Relaxed crystal structures

DyTiGe (P4/nmm), relaxed in r2SCAN:
{"group": "P4/nmm", "origin": 2, "cell": {"a": 4.033, "c": 7.716}, "sites": [["Dy", "2c", 0.25, 0.25, 0.348], ["Ti", "2a", 0.75, 0.25, 0], ["Ge", "2c", 0.25, 0.25, 0.7578]]}
